Relaxed point defects in NiAlLiBr6 (R3)

Each is one defect in a periodic cell, named by the atoms that it adds and removes. Nearby atoms may have rearranged, and its site needn't be the most stable one. Unless it was free, the lattice is the bulk crystal's, which may come from another functional.

One Al vacancy (Al6Br42Li7Ni7, net moment 11 μB), relaxed in r2SCAN:
62
Lattice="3.2162 9.2842 -6.4499 -6.4323 7.4274 6.4499 6.4323 18.5685 6.4499" pbc="T T T"
Ni 3.216 9.284 -6.396
Br 5.309 16.63 -1.48
Br 5.316 20.51 -1.48
Br 2.328 7.21 -1.422
Br 1.864 11.09 -1.422
Br -0.969 12.994 -1.363
Br 2.036 14.954 -1.414
Al 3.254 20.447 -0.076
Li 0.161 7.524 -0.027
Ni -0.025 11.156 -0.013
Li 3.219 12.81 -0.027
Ni 3.212 16.723 -0.012
Li 0.004 18.53 0.016
Li 6.432 18.568 -0.021
Ni 6.444 22.28 -0.012
Al -0.038 3.731 0.075
Al 0.035 14.879 0.075
Br -2.27 7.46 1.394
Br 1.004 9.546 1.366
Br -2.067 11.036 1.365
Br 4.379 14.947 1.394
Br 4.149 18.631 1.42
Br 1.125 20.545 1.365
Br 4.323 22.157 1.394
Br 1.053 5.438 1.489
Br 0.967 13.08 1.489
Br -2.045 14.954 1.486
Br 1.123 16.635 1.474
Br -2.28 18.604 1.486
Br 7.413 24.133 1.474
Br 4.412 26.046 1.489
Br 7.541 27.717 1.486
Br -1.062 12.856 4.94
Br -0.954 20.505 4.94
Br 5.232 27.915 4.94
Br -4.334 7.277 5.044
Br -0.951 9.315 4.991
Br 2.284 14.899 5.036
Br 5.253 16.826 5.044
Br -0.976 16.98 5.028
Br 5.513 20.461 5.044
Br 2.057 22.372 4.991
Br 5.328 23.996 5.036
Br 2.24 25.992 4.97
Br 2.11 29.59 4.991
Br -4.336 11.232 5.087
Br 2.09 18.481 5.087
Ni -3.216 12.969 6.437
Li -0.164 14.946 6.423
Ni 0.025 18.583 6.437
Al -0.038 22.304 6.374
Ni 3.208 24.13 6.438
Al 3.216 27.809 6.374
Al 3.22 16.67 6.525
Li 3.248 20.448 6.466
Li 3.181 31.582 6.466
Br -2.337 14.665 7.816
Br -1.884 18.496 7.816
Br 0.942 20.411 7.815
Br 4.329 22.364 7.924
Br 1.087 23.987 7.869
Br 1.196 27.942 7.869
